Relaxed structures from a DFT study of an adlayer of Cp on Si-terminated C54-TiSi2(111)

They can include metastable forms and reference structures, such as a clean host or a free molecule. Learned potentials proposed many of the starting structures, and made any amorphous part.

A slab (C45H45Si64Ti32), relaxed in rev-vdW-DF2 with the first 40 atoms held:
186
Lattice="13.9682 0 0 -5.9337 13.0041 0 0 0 25" pbc="T T F"
Si 10.981 0.555 6
Si 1.509 2.181 6
Si 6.006 3.806 6
Si 10.502 5.432 6
Si 1.03 7.057 6
Si 5.526 8.683 6
Si -3.946 10.308 6
Si 0.551 11.934 6
Si 8.08 1.548 6.934
Si -1.392 3.174 6.934
Si 3.104 4.799 6.934
Si 7.601 6.425 6.934
Si -1.871 8.05 6.934
Si 2.625 9.676 6.934
Si 7.122 11.301 6.934
Si -2.35 12.927 6.934
Ti 13.449 0.798 7.256
Ti 3.977 2.423 7.256
Ti 8.473 4.049 7.256
Ti -0.999 5.674 7.256
Ti 3.498 7.3 7.256
Ti 7.994 8.925 7.256
Ti -1.478 10.551 7.256
Ti 3.019 12.176 7.256
Ti 6.051 0.165 8.19
Ti 10.548 1.791 8.19
Ti 1.076 3.416 8.19
Ti 5.572 5.042 8.19
Ti 10.068 6.667 8.19
Ti 0.597 8.293 8.19
Ti 5.093 9.918 8.19
Ti -4.379 11.544 8.19
Si 1.948 1.04 8.512
Si 6.445 2.666 8.512
Si 10.941 4.291 8.512
Si 1.469 5.917 8.512
Si 5.965 7.542 8.512
Si -3.506 9.168 8.512
Si 0.99 10.793 8.512
Si 5.486 12.419 8.512
Si 12.999 2.081 9.448
Si 8.003 5.325 9.441
Si 3.031 8.572 9.445
Si 8.496 0.451 9.452
Si 3.492 3.709 9.497
Si -1.458 6.96 9.462
Si 7.54 10.216 9.45
Si -1.942 11.825 9.457
Si 4.336 1.268 9.738
Si 8.836 2.917 9.719
Si -0.62 4.537 9.741
Si 8.344 7.784 9.735
Si -1.107 9.41 9.722
Si 3.382 11.027 9.723
Si 7.885 12.677 9.726
Si 3.872 6.149 9.766
Si 5.905 3.863 10.49
Si 10.9 0.662 10.577
Si 1.421 2.306 10.608
Si 10.463 5.566 10.56
Si 0.935 7.133 10.579
Si 5.501 8.804 10.593
Si -4.044 10.434 10.565
Si 0.505 12.035 10.597
Ti 6.815 1.515 11.112
Ti 11.325 3.138 11.12
Ti 6.315 6.336 11.148
Ti 5.852 11.308 11.126
Ti -3.155 8.069 11.161
Ti 1.375 9.617 11.151
Ti -3.594 12.905 11.178
Ti 1.887 4.792 11.268
Ti 13.323 0.899 11.893
Ti 3.909 2.505 11.909
Ti 8.428 4.102 11.936
Ti -1.072 5.744 11.927
Ti 3.388 7.386 11.882
Ti 7.93 9.031 11.93
Ti -1.555 10.613 11.883
Ti 2.975 12.237 11.898
Si 9.307 1.704 12.189
Si 8.757 6.633 12.201
Si -0.708 8.248 12.217
Si 3.856 9.862 12.184
Si 8.293 11.559 12.19
Si 4.819 0.111 12.25
Si -0.162 3.364 12.304
Si 6.084 3.657 12.82
Si 10.567 5.048 12.899
Si 4.055 5.053 12.917
Si 5.63 8.197 12.935
Si -3.854 10.108 13.048
Si 0.635 11.488 13.003
Si 1.656 1.934 13.135
Si 1.082 6.829 13.096
Si 11.115 0.354 13.178
H 8.506 3.545 13.917
H 7.67 9.592 13.893
H -1.166 5.738 14.14
C 7.436 3.604 14.32
C 6.839 8.936 14.319
H 7.007 1.382 14.43
C -2.256 5.585 14.372
H 2.347 12.593 14.431
H 5.318 10.555 14.742
H -3.718 11.748 14.722
C 1.626 11.785 14.701
H 0.899 0.413 14.783
C 4.39 5.345 14.833
H 5.508 5.307 14.757
H -2.906 7.726 14.752
H 3.056 9.997 14.762
H 11.771 3.372 14.949
C -3.6 10.673 14.93
C 1.558 1.278 15
C 7.066 2.319 14.972
C 1.167 6.826 15.036
H 8.238 7.316 15.007
H -1.32 10.598 14.996
C 10.944 0.023 15.126
C -2.965 6.682 15.053
C 5.906 9.742 15.146
H 4.37 12.124 15.131
H 3.592 0.233 15.195
C 11.386 4.368 15.161
H 1.543 4.583 15.244
H 2.202 7.173 15.214
H 7.653 5.63 15.294
H 4.395 7.597 15.257
C 7.404 7.959 15.269
C 2.309 10.594 15.281
C 7.39 4.589 15.413
H 4.05 3.204 15.53
C -2.261 10.36 15.489
H 7.051 12.085 15.527
C 0.984 5.453 15.575
C 4.204 6.592 15.629
H 0.052 8.718 15.638
H 5.927 0.042 15.697
C 2.835 0.868 15.652
H 9.286 1.491 15.709
C 4.034 4.263 15.78
C 0.196 7.654 15.794
C 0.69 12.217 15.783
C 6.297 12.804 15.835
C 10.276 1.09 15.921
H -0.06 2.628 15.851
H 8.342 10.364 15.937
C 0.911 2.162 15.999
C -4.549 10.222 15.974
C 10.303 6.155 16.108
C 10.528 4.737 16.169
C 6.801 2.559 16.291
C 5.895 9.24 16.416
C 6.828 8.138 16.492
C 1.837 10.381 16.539
C 7.02 3.959 16.567
C 0.064 5.5 16.58
C -0.417 6.86 16.719
C -2.422 9.779 16.71
H 9.671 6.722 16.79
C 0.825 11.375 16.843
C 12.287 0.617 16.922
C 2.887 1.422 16.894
H 10.063 4.061 16.882
C 3.893 6.251 16.911
C 11.075 1.411 16.978
H 6.486 1.818 17.024
C 3.767 4.813 16.998
C -3.839 9.696 17.011
C 1.696 2.226 17.108
H -0.275 4.658 17.182
H 2.142 9.574 17.205
H 5.275 9.607 17.234
H -1.175 7.176 17.434
H 7.039 7.56 17.392
H -1.622 9.441 17.368
H 6.891 4.433 17.54
H 13.111 0.677 17.63
H 3.702 1.306 17.61
H 3.742 6.947 17.738
H 10.845 2.134 17.76
H 0.246 11.421 17.765
H 3.502 4.267 17.903
H 9.707 9.3 17.935
H 1.476 2.791 18.014

A slab (C50H50Si64Ti32), relaxed in rev-vdW-DF2 with the first 40 atoms held:
196
Lattice="13.9682 0 0 -5.9337 13.0041 0 0 0 25" pbc="T T F"
Si 10.981 0.555 6
Si 1.509 2.181 6
Si 6.006 3.806 6
Si 10.502 5.432 6
Si 1.03 7.057 6
Si 5.526 8.683 6
Si -3.946 10.308 6
Si 0.551 11.934 6
Si 8.08 1.548 6.934
Si -1.392 3.174 6.934
Si 3.104 4.799 6.934
Si 7.601 6.425 6.934
Si -1.871 8.05 6.934
Si 2.625 9.676 6.934
Si 7.122 11.301 6.934
Si -2.35 12.927 6.934
Ti 13.449 0.798 7.256
Ti 3.977 2.423 7.256
Ti 8.473 4.049 7.256
Ti -0.999 5.674 7.256
Ti 3.498 7.3 7.256
Ti 7.994 8.925 7.256
Ti -1.478 10.551 7.256
Ti 3.019 12.176 7.256
Ti 6.051 0.165 8.19
Ti 10.548 1.791 8.19
Ti 1.076 3.416 8.19
Ti 5.572 5.042 8.19
Ti 10.068 6.667 8.19
Ti 0.597 8.293 8.19
Ti 5.093 9.918 8.19
Ti -4.379 11.544 8.19
Si 1.948 1.04 8.512
Si 6.445 2.666 8.512
Si 10.941 4.291 8.512
Si 1.469 5.917 8.512
Si 5.965 7.542 8.512
Si -3.506 9.168 8.512
Si 0.99 10.793 8.512
Si 5.486 12.419 8.512
Si 12.982 2.079 9.447
Si 3.525 3.712 9.434
Si 3.034 8.584 9.433
Si 7.553 10.207 9.437
Si 8.54 0.458 9.458
Si 8.022 5.332 9.454
Si -1.465 6.966 9.455
Si -1.921 11.835 9.497
Si 8.858 2.909 9.728
Si -0.626 4.534 9.698
Si 3.863 6.161 9.716
Si 8.361 7.781 9.743
Si -1.118 9.422 9.736
Si 3.389 11.052 9.711
Si 7.879 12.679 9.735
Si 4.34 1.301 9.759
Si 0.538 12.076 10.535
Si 1.453 2.248 10.599
Si 5.946 3.888 10.559
Si 10.411 5.545 10.585
Si 0.961 7.154 10.567
Si 5.448 8.763 10.567
Si -4.021 10.404 10.592
Si 10.925 0.628 10.763
Ti 11.327 3.192 11.107
Ti 1.839 4.737 11.091
Ti 1.364 9.656 11.085
Ti 5.87 11.201 11.062
Ti 6.894 1.544 11.164
Ti 6.332 6.372 11.179
Ti -3.12 8.01 11.206
Ti -3.591 12.873 11.236
Ti 13.304 0.904 11.947
Ti 8.479 4.127 11.884
Ti -1.088 5.733 11.852
Ti 3.351 7.386 11.877
Ti 7.884 9.029 11.89
Ti 2.945 12.255 11.913
Ti 3.929 2.473 11.977
Ti -1.556 10.55 12.02
Si -0.191 3.381 12.178
Si 4.232 5.015 12.162
Si 8.736 6.664 12.249
Si -0.576 8.176 12.247
Si 3.828 9.873 12.187
Si 8.237 11.54 12.198
Si 4.82 0.118 12.424
Si 9.437 1.735 12.361
Si 0.727 11.461 12.947
Si 5.548 8.326 13.043
Si 6.181 3.939 13.055
Si 1.157 6.59 13.086
Si 1.606 2.049 13.185
Si 10.617 5.566 13.204
Si -3.924 10.278 13.174
Si 11.37 1.022 13.913
H 4.376 2.219 13.976
C 4.825 1.176 14.141
H 7.062 1.684 14.177
H 5.264 11.62 14.165
H 1.858 4.708 14.253
H 2.657 12.447 14.37
C -0.987 10.615 14.522
H 11.419 3.318 14.611
H 5.914 5.608 14.622
H -2.162 8.747 14.627
H -1.752 11.385 14.564
C 6.192 1.317 14.72
C -1.193 9.235 14.654
C 1.397 5.57 14.776
H 9.464 8.072 14.841
H 7.57 10.918 14.845
H 0.223 2.776 14.907
C 6.038 4.541 14.908
H -2.115 6.754 14.9
H 6.571 9.416 14.9
C 0.42 10.888 14.86
H -3.954 11.852 14.907
C 4.897 12.39 14.876
H -0.003 0.124 14.982
C 5.791 8.639 14.955
C 1.078 2.112 15.125
H -0.697 4.754 15.052
C 10.874 6.277 15.079
C 0.018 8.641 15.129
C -4.161 10.789 15.135
C 3.436 12.273 15.122
H 2.96 0.437 15.209
H 8.916 2.482 15.153
C 4.03 0.614 15.258
C 11.195 2.448 15.257
H 3.853 4.067 15.267
C 0.983 9.621 15.254
H 3.99 9.976 15.328
H 0.113 7.599 15.412
H 0.687 11.816 15.375
C 0.154 5.259 15.504
C 9.801 7.238 15.454
C 8.384 10.612 15.5
C 0.617 0.78 15.587
H 8.201 4.674 15.625
H 3.281 6.556 15.578
H 7.19 6.973 15.585
H 2.006 9.46 15.583
C 4.859 4.09 15.674
C 4.59 9.137 15.666
C 9.804 2.418 15.778
C 7.174 4.4 15.849
C 2.268 6.215 15.777
C 6.279 7.522 15.79
C 6.168 0.899 16.016
C 5.484 12.229 16.234
C 4.83 0.463 16.35
C 1.829 2.652 16.285
H 2.251 3.65 16.348
C 10.96 5.374 16.255
H 11.668 4.565 16.378
C -3.44 10.386 16.373
H -0.863 2.42 16.535
C 12.025 2.362 16.488
H -2.369 10.451 16.529
C 3.214 12.076 16.453
H 6.547 12.252 16.453
H 7.023 0.902 16.691
C 9.335 6.911 16.694
C 0.272 5.709 16.789
C 4.426 8.409 16.803
C 8.284 10.13 16.771
C 1.05 0.574 16.864
C 5.253 3.754 16.931
C 5.47 7.401 16.88
H 2.246 11.98 16.944
C 6.69 3.952 17.04
C 1.585 6.3 16.957
C 9.832 2.246 17.13
C 4.484 12.051 17.139
C 10.054 5.763 17.19
H 8.551 7.434 17.235
H 4.511 0.084 17.321
C 1.782 1.744 17.3
H 7.357 9.895 17.295
C -4.349 10.008 17.315
H 3.641 8.557 17.544
H -5.063 12.687 17.464
C 11.205 2.228 17.569
H -0.496 5.65 17.56
H 4.605 3.389 17.728
H 5.587 6.671 17.681
H 8.963 2.134 17.778
H 7.28 3.774 17.94
H 1.954 6.742 17.882
H 9.891 5.282 18.154
H 4.61 11.925 18.214
H 2.22 1.874 18.29
H -4.11 9.665 18.322
H 11.536 2.117 18.603

A slab (C50H50Si64Ti32), relaxed in rev-vdW-DF2 with the first 40 atoms held:
196
Lattice="13.9682 0 0 -5.9337 13.0041 0 0 0 25" pbc="T T F"
Si 10.981 0.555 6
Si 1.509 2.181 6
Si 6.006 3.806 6
Si 10.502 5.432 6
Si 1.03 7.057 6
Si 5.526 8.683 6
Si -3.946 10.308 6
Si 0.551 11.934 6
Si 8.08 1.548 6.934
Si -1.392 3.174 6.934
Si 3.104 4.799 6.934
Si 7.601 6.425 6.934
Si -1.871 8.05 6.934
Si 2.625 9.676 6.934
Si 7.122 11.301 6.934
Si -2.35 12.927 6.934
Ti 13.449 0.798 7.256
Ti 3.977 2.423 7.256
Ti 8.473 4.049 7.256
Ti -0.999 5.674 7.256
Ti 3.498 7.3 7.256
Ti 7.994 8.925 7.256
Ti -1.478 10.551 7.256
Ti 3.019 12.176 7.256
Ti 6.051 0.165 8.19
Ti 10.548 1.791 8.19
Ti 1.076 3.416 8.19
Ti 5.572 5.042 8.19
Ti 10.068 6.667 8.19
Ti 0.597 8.293 8.19
Ti 5.093 9.918 8.19
Ti -4.379 11.544 8.19
Si 1.948 1.04 8.512
Si 6.445 2.666 8.512
Si 10.941 4.291 8.512
Si 1.469 5.917 8.512
Si 5.965 7.542 8.512
Si -3.506 9.168 8.512
Si 0.99 10.793 8.512
Si 5.486 12.419 8.512
Si 12.981 2.078 9.447
Si 3.524 3.711 9.434
Si 3.034 8.583 9.432
Si 7.552 10.207 9.437
Si 8.539 0.457 9.458
Si 8.021 5.332 9.455
Si -1.465 6.965 9.455
Si -1.921 11.834 9.496
Si 8.858 2.907 9.729
Si -0.627 4.532 9.697
Si 3.863 6.161 9.716
Si 8.36 7.78 9.743
Si -1.118 9.421 9.734
Si 3.388 11.052 9.711
Si 7.879 12.679 9.735
Si 4.34 1.3 9.759
Si 0.537 12.076 10.538
Si 1.453 2.247 10.6
Si 5.945 3.888 10.556
Si 10.41 5.545 10.582
Si 0.961 7.153 10.568
Si 5.448 8.763 10.566
Si -4.022 10.403 10.591
Si 10.923 0.628 10.762
Ti 11.325 3.193 11.106
Ti 1.837 4.735 11.089
Ti 1.362 9.654 11.083
Ti 5.87 11.2 11.063
Ti 6.893 1.545 11.163
Ti 6.33 6.371 11.18
Ti -3.121 8.009 11.205
Ti -3.592 12.871 11.236
Ti 13.301 0.9 11.948
Ti 8.481 4.124 11.884
Ti -1.086 5.73 11.851
Ti 3.348 7.385 11.878
Ti 7.884 9.027 11.891
Ti 2.942 12.254 11.913
Ti 3.928 2.471 11.978
Ti -1.556 10.546 12.018
Si -0.191 3.375 12.178
Si 4.229 5.014 12.163
Si 8.735 6.662 12.249
Si -0.576 8.172 12.248
Si 3.824 9.872 12.184
Si 8.238 11.537 12.199
Si 4.821 0.113 12.423
Si 9.44 1.731 12.366
Si 0.726 11.452 12.95
Si 6.177 3.931 13.048
Si 5.544 8.33 13.04
Si 1.157 6.582 13.088
Si 1.605 2.038 13.185
Si 10.614 5.551 13.196
Si -3.923 10.273 13.173
Si 11.365 0.99 13.919
H 4.378 2.213 13.978
C 4.827 1.17 14.141
H 7.063 1.677 14.173
H 5.268 11.585 14.172
H 1.858 4.697 14.25
H 2.659 12.398 14.372
C -0.99 10.601 14.517
H 11.405 3.284 14.617
H 5.926 5.605 14.617
H -2.171 8.736 14.617
C -1.201 9.221 14.647
H -1.752 11.373 14.561
C 6.195 1.308 14.717
C 1.388 5.554 14.775
H 9.487 8.064 14.841
H 7.577 10.903 14.845
H 0.223 2.757 14.911
C 6.046 4.538 14.901
H -2.104 6.725 14.895
H 6.537 9.439 14.9
C 0.417 10.869 14.863
H -3.95 11.843 14.91
C 4.899 12.353 14.882
H 0 0.107 14.991
H -0.704 4.727 15.027
C 5.78 8.641 14.952
C 1.081 2.096 15.126
C 10.881 6.256 15.072
C 0.006 8.623 15.128
C -4.156 10.779 15.135
C 3.438 12.237 15.127
H 2.964 0.427 15.21
H 8.91 2.447 15.171
C 4.034 0.604 15.257
C 11.188 2.412 15.264
H 3.861 4.073 15.272
C 0.973 9.599 15.258
C 9.816 7.223 15.45
H 0.096 7.58 15.411
H 3.956 9.934 15.358
H 0.686 11.795 15.379
C 0.14 5.234 15.489
H 7.221 6.997 15.545
C 8.39 10.598 15.5
C 0.623 0.765 15.593
H 8.214 4.659 15.604
H 3.26 6.545 15.599
H 1.992 9.435 15.595
C 4.869 4.089 15.672
C 4.574 9.102 15.68
C 9.799 2.383 15.794
C 7.186 4.389 15.834
C 2.247 6.198 15.787
C 6.302 7.525 15.769
C 6.174 0.886 16.012
C 10.956 5.345 16.242
C 5.484 12.201 16.241
C 4.836 0.449 16.347
C 1.835 2.639 16.283
H 2.257 3.637 16.342
H 11.657 4.53 16.363
C -3.434 10.375 16.372
C 12.024 2.334 16.492
H -0.864 2.392 16.534
H -2.363 10.443 16.529
C 3.214 12.05 16.46
H 6.547 12.227 16.462
H 7.03 0.885 16.684
C 9.344 6.894 16.687
C 0.244 5.678 16.778
C 4.44 8.358 16.81
C 8.291 10.113 16.769
C 1.058 0.562 16.869
C 5.27 3.747 16.925
C 5.506 7.373 16.865
C 6.708 3.938 17.027
C 1.553 6.274 16.961
H 2.245 11.957 16.95
C 9.835 2.217 17.146
C 4.483 12.03 17.147
C 10.051 5.736 17.178
H 8.562 7.419 17.229
H 4.519 0.067 17.317
C 1.791 1.734 17.3
H 7.364 9.874 17.292
C -4.341 9.992 17.313
H -0.53 5.611 17.542
H -5.054 12.677 17.472
C 11.211 2.204 17.578
H 3.659 8.483 17.562
H 4.625 3.381 17.725
H 5.647 6.636 17.655
H 8.97 2.106 17.799
H 7.303 3.752 17.921
H 1.911 6.713 17.892
H 9.883 5.25 18.139
H 4.608 11.912 18.223
H 2.231 1.866 18.289
H -4.102 9.648 18.319
H 11.547 2.099 18.61

A slab (C50H50Si64Ti32), relaxed in rev-vdW-DF2 with the first 40 atoms held:
196
Lattice="13.9682 0 0 -5.9337 13.0041 0 0 0 25" pbc="T T F"
Si 10.981 0.555 6
Si 1.509 2.181 6
Si 6.006 3.806 6
Si 10.502 5.432 6
Si 1.03 7.057 6
Si 5.526 8.683 6
Si -3.946 10.308 6
Si 0.551 11.934 6
Si 8.08 1.548 6.934
Si -1.392 3.174 6.934
Si 3.104 4.799 6.934
Si 7.601 6.425 6.934
Si -1.871 8.05 6.934
Si 2.625 9.676 6.934
Si 7.122 11.301 6.934
Si -2.35 12.927 6.934
Ti 13.449 0.798 7.256
Ti 3.977 2.423 7.256
Ti 8.473 4.049 7.256
Ti -0.999 5.674 7.256
Ti 3.498 7.3 7.256
Ti 7.994 8.925 7.256
Ti -1.478 10.551 7.256
Ti 3.019 12.176 7.256
Ti 6.051 0.165 8.19
Ti 10.548 1.791 8.19
Ti 1.076 3.416 8.19
Ti 5.572 5.042 8.19
Ti 10.068 6.667 8.19
Ti 0.597 8.293 8.19
Ti 5.093 9.918 8.19
Ti -4.379 11.544 8.19
Si 1.948 1.04 8.512
Si 6.445 2.666 8.512
Si 10.941 4.291 8.512
Si 1.469 5.917 8.512
Si 5.965 7.542 8.512
Si -3.506 9.168 8.512
Si 0.99 10.793 8.512
Si 5.486 12.419 8.512
Si 12.981 2.079 9.446
Si 3.524 3.711 9.434
Si 3.033 8.583 9.433
Si 7.552 10.206 9.436
Si 8.538 0.458 9.458
Si 8.02 5.332 9.454
Si -1.467 6.965 9.455
Si -1.922 11.835 9.496
Si 8.856 2.909 9.728
Si -0.627 4.534 9.698
Si 3.863 6.161 9.716
Si 8.361 7.781 9.744
Si -1.118 9.421 9.735
Si 3.388 11.051 9.711
Si 7.878 12.679 9.733
Si 4.34 1.301 9.759
Si 0.537 12.075 10.534
Si 1.452 2.248 10.599
Si 5.946 3.886 10.562
Si 10.409 5.543 10.586
Si 0.96 7.153 10.568
Si 5.447 8.761 10.568
Si -4.022 10.403 10.591
Si 10.923 0.626 10.762
Ti 11.325 3.189 11.105
Ti 1.839 4.736 11.091
Ti 1.363 9.655 11.084
Ti 5.869 11.199 11.061
Ti 6.892 1.542 11.165
Ti 6.331 6.37 11.18
Ti -3.122 8.009 11.206
Ti -3.593 12.871 11.234
Ti 13.302 0.903 11.945
Ti 8.473 4.126 11.884
Ti -1.093 5.731 11.854
Ti 3.348 7.383 11.878
Ti 7.88 9.028 11.891
Ti 2.943 12.252 11.915
Ti 3.924 2.47 11.978
Ti -1.56 10.547 12.02
Si -0.194 3.381 12.174
Si 4.233 5.012 12.161
Si 8.734 6.663 12.248
Si -0.577 8.174 12.246
Si 3.827 9.869 12.185
Si 8.236 11.539 12.196
Si 4.816 0.115 12.423
Si 9.432 1.735 12.355
Si 0.723 11.459 12.945
Si 5.545 8.321 13.044
Si 6.18 3.935 13.065
Si 1.153 6.587 13.087
Si 1.599 2.049 13.186
Si 10.614 5.573 13.21
Si -3.929 10.27 13.173
Si 11.364 1.026 13.906
H 4.367 2.215 13.976
C 4.811 1.17 14.141
H 7.048 1.674 14.195
H 5.255 11.624 14.155
H 1.837 4.699 14.255
H 2.647 12.463 14.357
C -0.997 10.61 14.52
H 11.423 3.322 14.607
H 5.89 5.592 14.639
H -2.171 8.742 14.623
H -1.761 11.38 14.564
C 6.174 1.308 14.731
C -1.202 9.23 14.653
C 1.377 5.562 14.777
H 7.56 10.902 14.841
H 0.197 2.766 14.902
C 6.008 4.523 14.921
H -2.14 6.765 14.917
H 9.43 8.065 14.851
H 6.559 9.401 14.912
C 0.411 10.883 14.857
H -3.966 11.839 14.911
C 4.887 12.393 14.866
H -0.021 0.112 14.964
H -0.721 4.754 15.039
C 5.772 8.632 14.959
C 1.053 2.104 15.123
H 8.907 2.508 15.115
C 10.851 6.279 15.087
C 0.01 8.637 15.128
C -4.172 10.776 15.135
C 3.425 12.278 15.108
H 2.935 0.433 15.192
C 4.005 0.607 15.25
C 11.184 2.452 15.249
H 3.814 4.05 15.235
C 0.974 9.617 15.251
H 3.977 9.982 15.31
H 0.105 7.595 15.41
H 0.677 11.811 15.372
C 0.129 5.255 15.497
C 9.769 7.229 15.462
C 8.373 10.596 15.497
C 0.593 0.768 15.576
H 3.261 6.537 15.591
H 7.15 6.955 15.604
H 1.997 9.457 15.578
C 4.811 4.072 15.662
H 8.155 4.652 15.684
C 4.568 9.139 15.657
C 9.786 2.433 15.752
C 2.245 6.202 15.784
C 6.242 7.51 15.8
C 7.123 4.379 15.886
C 6.137 0.886 16.026
C 5.47 12.226 16.225
C 4.796 0.451 16.347
C 1.796 2.64 16.29
C 10.939 5.371 16.26
H 2.216 3.639 16.358
H 11.652 4.566 16.381
C -3.452 10.371 16.373
C 3.199 12.078 16.438
H 6.532 12.243 16.445
C 11.998 2.356 16.49
H -2.382 10.436 16.531
H -0.891 2.403 16.55
H 6.986 0.886 16.708
C 9.301 6.894 16.698
C 0.241 5.702 16.784
C 4.385 8.413 16.791
C 8.272 10.112 16.767
C 1.022 0.556 16.854
C 5.179 3.735 16.927
C 5.42 7.397 16.881
H 2.231 11.984 16.927
C 1.556 6.286 16.961
C 9.795 2.255 17.104
C 6.614 3.932 17.067
C 4.467 12.047 17.127
C 10.026 5.748 17.192
H 8.512 7.409 17.24
H 4.468 0.071 17.315
C 1.747 1.726 17.299
H 7.344 9.876 17.289
C -4.362 9.99 17.313
H -5.091 12.665 17.448
H 3.591 8.567 17.523
C 11.163 2.224 17.56
H -0.53 5.644 17.551
H 8.916 2.151 17.739
H 4.514 3.369 17.709
H 5.524 6.667 17.684
H 1.922 6.725 17.889
H 7.183 3.752 17.979
H 9.862 5.261 18.154
H 4.591 11.915 18.202
H 2.18 1.852 18.292
H -4.125 9.646 18.32
H 11.479 2.107 18.598

A slab (C50H50Si64Ti32), relaxed in rev-vdW-DF2 with the first 40 atoms held:
196
Lattice="13.9682 0 0 -5.9337 13.0041 0 0 0 25" pbc="T T F"
Si 10.981 0.555 6
Si 1.509 2.181 6
Si 6.006 3.806 6
Si 10.502 5.432 6
Si 1.03 7.057 6
Si 5.526 8.683 6
Si -3.946 10.308 6
Si 0.551 11.934 6
Si 8.08 1.548 6.934
Si -1.392 3.174 6.934
Si 3.104 4.799 6.934
Si 7.601 6.425 6.934
Si -1.871 8.05 6.934
Si 2.625 9.676 6.934
Si 7.122 11.301 6.934
Si -2.35 12.927 6.934
Ti 13.449 0.798 7.256
Ti 3.977 2.423 7.256
Ti 8.473 4.049 7.256
Ti -0.999 5.674 7.256
Ti 3.498 7.3 7.256
Ti 7.994 8.925 7.256
Ti -1.478 10.551 7.256
Ti 3.019 12.176 7.256
Ti 6.051 0.165 8.19
Ti 10.548 1.791 8.19
Ti 1.076 3.416 8.19
Ti 5.572 5.042 8.19
Ti 10.068 6.667 8.19
Ti 0.597 8.293 8.19
Ti 5.093 9.918 8.19
Ti -4.379 11.544 8.19
Si 1.948 1.04 8.512
Si 6.445 2.666 8.512
Si 10.941 4.291 8.512
Si 1.469 5.917 8.512
Si 5.965 7.542 8.512
Si -3.506 9.168 8.512
Si 0.99 10.793 8.512
Si 5.486 12.419 8.512
Si 8.548 0.438 9.446
Si 3.036 8.573 9.439
Si 7.556 10.205 9.435
Si 12.968 2.076 9.452
Si 3.534 3.687 9.45
Si 8.017 5.311 9.457
Si -1.469 6.967 9.456
Si -1.94 11.846 9.465
Si 4.357 1.306 9.71
Si 8.846 2.896 9.74
Si -0.631 4.532 9.702
Si 3.86 6.141 9.708
Si 8.356 7.774 9.735
Si -1.114 9.436 9.742
Si 3.391 11.042 9.716
Si 7.882 12.678 9.735
Si 0.525 12.038 10.526
Si 1.425 2.248 10.606
Si 10.394 5.531 10.58
Si 0.951 7.164 10.558
Si 5.439 8.787 10.56
Si -4.02 10.398 10.597
Si 10.922 0.627 10.788
Si 6.046 3.855 10.89
Ti 6.881 1.454 11.09
Ti 11.305 3.184 11.119
Ti 1.813 4.748 11.065
Ti 6.311 6.419 11.098
Ti 1.376 9.648 11.118
Ti 5.877 11.212 11.056
Ti -3.132 7.996 11.208
Ti -3.605 12.883 11.214
Ti 13.329 0.914 11.939
Ti 3.88 2.454 11.927
Ti 8.522 4.138 11.896
Ti -1.096 5.73 11.856
Ti 3.379 7.356 11.871
Ti 7.884 9.047 11.882
Ti 2.936 12.228 11.928
Ti -1.575 10.547 12.039
Si 4.859 0.092 12.136
Si 4.249 4.988 12.078
Si -0.177 3.38 12.187
Si 8.696 6.666 12.225
Si -0.588 8.18 12.241
Si 3.867 9.856 12.206
Si 8.224 11.551 12.209
Si 9.399 1.727 12.369
Si 5.563 8.26 13.038
Si 0.693 11.5 12.965
Si 1.147 6.605 13.057
Si 1.684 2.064 13.209
Si 10.599 5.603 13.204
Si -3.947 10.288 13.19
H 6.509 4.848 13.789
Si 11.45 1.106 13.89
H 5.402 11.715 14.143
Si 4.952 2.67 14.223
H 1.849 4.787 14.291
H 2.746 12.413 14.29
H 5.983 0.603 14.426
H 11.48 3.398 14.604
H -2.153 8.848 14.636
C -0.993 10.727 14.559
H -1.768 11.488 14.565
C -1.188 9.343 14.664
C 6.297 4.398 14.764
C 1.379 5.66 14.787
H 9.336 8.107 14.761
C 4.985 12.47 14.84
H 0.265 2.814 14.893
H -2.207 6.874 14.903
H 6.808 9.068 14.938
H 7.515 10.938 14.857
C 0.411 11.01 14.904
H -3.976 11.882 14.932
H 4.11 4.882 14.984
C 5.861 8.493 14.952
H 0.088 0.17 15.059
C 1.14 2.177 15.113
H 9.037 2.407 15.131
H -0.695 4.807 15.097
C 10.795 6.365 15.064
C 0.033 8.751 15.123
C -4.203 10.818 15.149
C 3.525 12.299 15.056
H 4.337 10.172 15.222
C 5.572 1.177 15.287
C 11.296 2.52 15.253
C 0.987 9.733 15.268
H 3.413 0.409 15.36
C 4.944 4.281 15.353
C 9.667 7.279 15.386
H 0.139 7.701 15.369
C 0.147 5.342 15.53
C 8.337 10.652 15.511
H 0.679 11.914 15.459
C 0.707 0.857 15.631
H 3.228 6.75 15.551
C 4.776 9.262 15.614
H 2.019 9.581 15.579
H 8.297 4.286 15.706
H 6.812 6.562 15.66
C 9.911 2.435 15.779
C 7.216 4.23 15.801
C 2.24 6.351 15.768
C 6.054 7.314 15.83
C 4.361 0.538 15.881
C 1.906 2.77 16.235
H 2.332 3.769 16.238
C 10.867 5.47 16.246
C 5.547 12.363 16.213
H 7.583 1.488 16.288
C 6.554 1.169 16.394
H 11.606 4.694 16.401
C -3.489 10.39 16.384
C 3.279 12.13 16.388
C 12.13 2.489 16.484
H -0.763 2.603 16.532
H -2.417 10.445 16.541
H 6.602 12.428 16.454
C 9.152 6.932 16.6
C 5.155 4.048 16.76
C 0.264 5.817 16.806
C 4.427 8.627 16.764
C 8.233 10.164 16.78
C 1.159 0.705 16.909
C 5.227 7.425 16.907
H 2.304 12.022 16.858
C 6.516 4.019 17.014
C 1.565 6.441 16.953
C 9.945 2.298 17.136
C 9.897 5.817 17.133
H 8.324 7.427 17.102
C 4.532 12.177 17.101
C 4.62 0.226 17.181
C 1.882 1.904 17.286
H 7.301 9.934 17.298
C -4.401 10.017 17.323
C 5.986 0.587 17.49
H 4.357 3.866 17.478
H 3.667 8.966 17.47
H -4.935 12.838 17.544
C 11.318 2.354 17.571
H -0.496 5.755 17.584
H 5.175 6.728 17.742
H 9.086 2.155 17.792
H 1.925 6.928 17.86
H -2.02 12.777 17.876
H 6.981 3.814 17.978
H 9.71 5.329 18.09
H 4.639 12.086 18.182
H 2.342 2.071 18.26
H -4.168 9.658 18.326
H 6.478 0.416 18.449
H 11.654 2.289 18.606
